Relaxed surfaces of Sc2BiTe (P-6m2)

Miller indices refer to the conventional cell with roughly a = 4.2 Å, c = 6.9 Å. A slab's termination, or an adsorbate's site, needn't be the most stable one. Unless it was free, the lattice is the bulk crystal's, which may come from another functional.

A (10-10) slab (4 Bi, 8 Sc and 4 Te atoms), relaxed in r2SCAN with the first 6 atoms held:
16
Lattice="4.24 0 0 0 6.874 0 0 0 28.3639" pbc="T T F"
Sc 0 1.705 12.346
Sc 0 5.169 12.346
Bi 2.12 0 13.57
Te 0 3.437 14.794
Sc 2.12 1.705 16.018
Sc 2.12 5.169 16.018
Te 0 3.437 7.486
Sc 2.12 1.84 8.815
Sc 2.12 5.034 8.815
Bi 0 0 9.815
Te 2.12 3.437 11.211
Bi 0 0 17.185
Te 2.12 3.437 18.548
Sc 0 1.574 19.654
Sc 0 5.3 19.654
Bi 2.12 0 21.01

A (10-12) slab (6 Bi, 12 Sc and 6 Te atoms), relaxed in r2SCAN with the first 8 atoms held:
24
Lattice="4.24 0 0 0 10.0591 0 0 0 28.2829" pbc="T T F"
Bi 2.12 3.804 12.469
Sc 2.12 0.852 12.897
Sc 0 5.863 12.877
Te 2.12 7.94 13.305
Bi 0 1.123 14.978
Sc 2.12 3.182 15.386
Sc 0 8.23 15.406
Te 0 5.259 15.814
Bi 2.12 9.052 7.32
Sc 0 0.935 7.991
Te 2.12 3.222 8.134
Sc 2.12 6.224 8.101
Bi 0 6.513 10.004
Sc 0 3.526 10.335
Sc 2.12 8.617 10.348
Te 0 0.583 10.834
Bi 2.12 8.472 17.453
Sc 0 0.474 17.909
Sc 2.12 5.528 18.032
Te 2.12 2.556 18.268
Sc 0 2.913 20.126
Bi 0 5.841 20.282
Sc 2.12 8.066 20.293
Te 0 0.033 20.864

A (10-11) slab (10 Bi, 20 Sc and 10 Te atoms), relaxed in r2SCAN with the first 22 atoms held:
40
Lattice="8.0765 0 0 -2.2259 8.1827 0 0 0 31.0942" pbc="T T F"
Te -0.414 2.085 12.032
Te -1.527 6.176 12.032
Sc 5.076 3.578 12.295
Sc 3.963 7.669 12.295
Bi 3.625 0.986 12.572
Bi 2.512 5.077 12.572
Sc 1.061 0.289 13.928
Sc -0.052 4.38 13.928
Te 5.437 3.676 15.271
Te 4.324 7.767 15.271
Sc 3.963 1.078 15.534
Sc 2.85 5.169 15.534
Bi 1.399 2.578 15.811
Bi 0.286 6.669 15.811
Sc 6.911 1.88 17.166
Sc 5.798 5.971 17.166
Te 4.324 1.176 18.51
Te 3.211 5.268 18.51
Sc 1.737 2.67 18.773
Sc 0.624 6.761 18.773
Bi 0.286 0.078 19.049
Bi -0.827 4.169 19.049
Sc 4.229 1.137 8.064
Te 0.626 4.558 8.749
Te 1.643 0.454 8.753
Sc 7.24 2.069 9.242
Bi 4.654 3.618 9.213
Sc 6.253 5.998 9.248
Bi 3.711 7.467 9.206
Sc 1.078 6.857 10.644
Sc 2.125 2.806 10.652
Sc 4.726 3.428 20.499
Sc 3.543 7.605 20.492
Te 2.125 2.705 21.767
Te 0.917 6.901 21.772
Sc 0.544 0.247 21.903
Sc -0.455 4.184 21.896
Bi 6.148 1.672 22.457
Bi 5.151 5.794 22.458
Sc 2.546 5.096 23.099

A (20-21) slab (14 Bi, 28 Sc and 14 Te atoms), relaxed in r2SCAN with the first 18 atoms held:
56
Lattice="8.48 0 0 2.12 14.23 0 0 0 27.3166" pbc="T T F"
Sc 2.12 7.341 11.878
Sc 6.36 7.341 11.878
Bi 4.24 5.378 12.62
Bi 8.48 5.378 12.62
Sc 2.12 10.688 12.771
Sc 6.36 10.688 12.771
Te 2.12 1.741 12.916
Te 6.36 1.741 12.916
Sc 2.12 13.982 13.651
Sc 6.36 13.982 13.651
Bi 4.24 12.019 14.394
Bi 8.48 12.019 14.394
Sc 4.24 3.099 14.545
Sc 8.48 3.099 14.545
Te 2.12 8.383 14.69
Te 6.36 8.383 14.69
Sc 4.24 6.393 15.425
Sc 8.48 6.393 15.425
Te 2.112 10.266 7.625
Te 6.368 10.278 7.633
Sc 8.48 5.008 8.108
Sc 4.243 8.439 8.528
Sc 8.479 8.358 8.541
Bi 2.264 6.348 8.966
Bi 6.216 6.345 8.968
Te 8.48 2.527 9.349
Te 4.238 2.606 9.336
Sc 8.493 11.443 9.322
Sc 4.225 11.488 9.309
Sc 2.205 0.732 10.265
Sc 6.272 0.744 10.272
Bi 6.365 12.929 10.79
Bi 2.113 13.001 10.759
Sc 2.15 4.022 10.968
Sc 6.329 4.025 10.972
Te 4.239 9.327 11.241
Te 8.481 9.307 11.248
Bi 2.12 4.439 16.122
Bi 6.36 4.435 16.087
Sc 4.184 9.765 16.402
Sc 8.537 9.76 16.395
Te 4.243 0.772 16.54
Te 8.481 0.821 16.515
Sc 4.156 12.985 17.101
Sc 8.569 12.98 17.094
Sc 2.13 2.264 18.096
Sc 6.353 2.301 18.086
Bi 2.121 11.113 18.1
Bi 6.363 11.22 18.076
Te 4.183 7.378 18.272
Te 8.54 7.378 18.27
Sc 2.118 5.301 18.922
Sc 6.364 5.355 18.857
Sc 6.362 8.739 19.303
Bi 4.244 3.464 19.816
Bi 8.479 3.452 19.81
